Relaxed surfaces of GaFeCoNi (F-43m)

Miller indices refer to the conventional cell with roughly a = 5.7 Å. A slab's termination, or an adsorbate's site, needn't be the most stable one. Unless it was free, the lattice is the bulk crystal's, which may come from another functional.

A (110) slab (6 Co, 6 Fe, 6 Ga and 6 Ni atoms, net moment 31.4 μB), relaxed in r2SCAN:
24
Lattice="4.0497 0 0 0 5.7271 0 0 0 24.2642" pbc="T T F"
Ga 0 5.696 6.909
Fe 0 2.887 7.089
Co 2.025 1.406 7.157
Ni 2.025 4.283 7.215
Fe 2.025 0.009 9.097
Ni 0 1.428 9.091
Ga 2.025 2.856 9.115
Co 0 4.311 9.095
Ga 0 0.008 11.107
Co 2.025 1.443 11.138
Fe 0 2.871 11.111
Ni 2.025 4.3 11.134
Ni 0 1.436 13.13
Co 0 4.307 13.126
Fe 2.025 0.007 13.154
Ga 2.025 2.872 13.157
Ga 0 5.72 15.149
Co 2.025 1.448 15.169
Fe 0 2.873 15.167
Ni 2.025 4.292 15.174
Ni 0 1.42 17.049
Co 0 4.27 17.107
Fe 2.025 0.024 17.176
Ga 2.025 2.832 17.355

A (331) slab (8 Co, 8 Fe, 8 Ga and 8 Ni atoms, net moment 41.8 μB), relaxed in r2SCAN with the first 12 atoms held:
32
Lattice="4.0497 0 0 2.0248 8.8261 0 0 0 24.3227" pbc="T T F"
Ga 4.05 6.503 10.355
Ni 2.025 5.11 10.683
Fe 4.05 3.716 11.012
Co 2.025 2.323 11.34
Ga 4.05 0.929 11.669
Ni 4.05 8.362 11.997
Fe 2.025 6.968 12.326
Co 4.05 5.574 12.654
Ga 2.025 4.181 12.983
Ni 4.05 2.787 13.311
Fe 2.025 1.394 13.639
Co 0 0 13.968
Fe 4.05 2.697 7.25
Co 2.025 1.285 7.568
Ga 2.025 8.692 7.57
Ni 4.05 7.451 8.191
Fe 2.025 6.044 8.369
Co 4.05 4.654 8.755
Ga 2.025 3.331 8.863
Ni 4.05 1.844 9.407
Fe 2.025 0.456 9.742
Co 2.025 7.9 10.028
Ga 4.05 7.413 14.262
Ni 2.025 6.047 14.585
Fe 4.05 4.628 14.917
Co 2.025 3.231 15.29
Ni 2.025 0.383 15.803
Ga 4.05 1.805 15.793
Fe 2.025 7.901 16.231
Co 4.05 6.483 16.492
Ni 4.05 3.909 17.03
Ga 2.025 5.193 17

A (111) slab (8 Co, 8 Fe, 8 Ga and 8 Ni atoms, net moment 41 μB), relaxed in r2SCAN with the first 10 atoms held:
32
Lattice="4.0497 0 0 0 7.0143 0 0 0 27.3663" pbc="T T F"
Co 0 0 12.03
Co 2.025 3.507 12.03
Ga 0 2.338 12.856
Ga 2.025 5.845 12.856
Ni 2.025 1.169 13.683
Ni 0 4.676 13.683
Fe 0 0 14.51
Fe 2.025 3.507 14.51
Co 0 2.338 15.336
Co 2.025 5.845 15.336
Ni 0 0.01 7.37
Fe 2.025 5.802 7.94
Fe 0 2.363 7.987
Co 2.025 1.106 8.718
Co 0 4.713 8.805
Ga 2.025 3.492 9.337
Ga 0 0.007 9.651
Ni 0 2.378 10.385
Ni 2.025 5.803 10.405
Fe 2.025 1.176 11.186
Fe 0 4.672 11.224
Ga 2.025 1.173 16.16
Ga 0 4.669 16.184
Ni 0 0.017 16.948
Ni 2.025 3.488 16.944
Fe 2.025 5.846 17.775
Fe 0 2.338 17.999
Co 2.025 1.147 18.569
Co 0 4.7 18.616
Ga 2.025 3.455 19.422
Ga 0 0.08 19.493
Ni 2.025 5.812 19.988

A (210) slab (16 Co, 16 Fe, 16 Ga and 16 Ni atoms, net moment 84 μB), relaxed in r2SCAN:
64
Lattice="5.7271 0 0 0 12.8063 0 0 0 24.385" pbc="T T F"
Ni 1.372 1.878 7.317
Co 4.408 1.931 7.255
Ga 0.023 12.696 7.553
Fe 2.879 0.045 7.735
Ga 2.841 6.36 7.769
Fe 5.707 6.379 7.816
Co 1.366 4.511 8.407
Ni 4.357 4.525 8.441
Co 4.299 10.928 8.42
Ni 1.472 10.929 8.464
Ga 0.009 8.986 8.829
Fe 2.875 8.944 8.876
Ga 2.877 2.635 8.988
Fe 5.709 2.605 9.037
Co 1.431 0.648 9.63
Ni 4.293 0.637 9.649
Ni 1.396 7.072 9.673
Co 4.301 7.074 9.652
Fe 5.722 11.523 10.245
Fe 2.852 5.128 10.273
Ga 5.725 5.129 10.328
Ga 2.871 11.516 10.281
Co 1.423 9.572 10.866
Ni 4.292 9.575 10.883
Ni 1.443 3.208 10.954
Co 4.271 3.211 10.96
Fe 2.858 1.277 11.53
Ga 5.721 1.273 11.526
Ga 2.86 7.685 11.577
Fe 5.719 7.699 11.579
Co 1.426 5.769 12.209
Ni 4.286 5.769 12.211
Ni 1.423 12.16 12.174
Co 4.29 12.16 12.176
Fe 2.855 10.23 12.806
Ga 5.723 10.244 12.808
Ga 2.857 3.849 12.859
Fe 5.722 3.846 12.855
Co 1.408 1.911 13.425
Ni 4.307 1.915 13.431
Ni 1.429 8.353 13.502
Co 4.286 8.356 13.519
Ga 0.007 6.413 14.105
Fe 2.859 6.406 14.14
Ga 2.862 12.8 14.057
Fe 5.715 12.801 14.112
Ni 1.429 4.485 14.736
Co 1.437 10.855 14.733
Ni 4.26 10.857 14.712
Co 4.295 4.475 14.755
Fe 2.845 2.518 15.348
Ga 0.014 2.488 15.397
Fe 0.011 8.985 15.509
Ga 2.873 8.942 15.556
Ni 1.493 0.598 15.944
Ni 4.336 7 15.921
Co 4.23 0.611 15.978
Co 1.436 7 15.965
Fe 0.016 5.078 16.65
Fe 2.844 11.549 16.569
Ga 5.705 11.569 16.616
Ga 2.887 5.233 16.832
Co 1.544 3.192 17.13
Ni 4.236 3.245 17.068
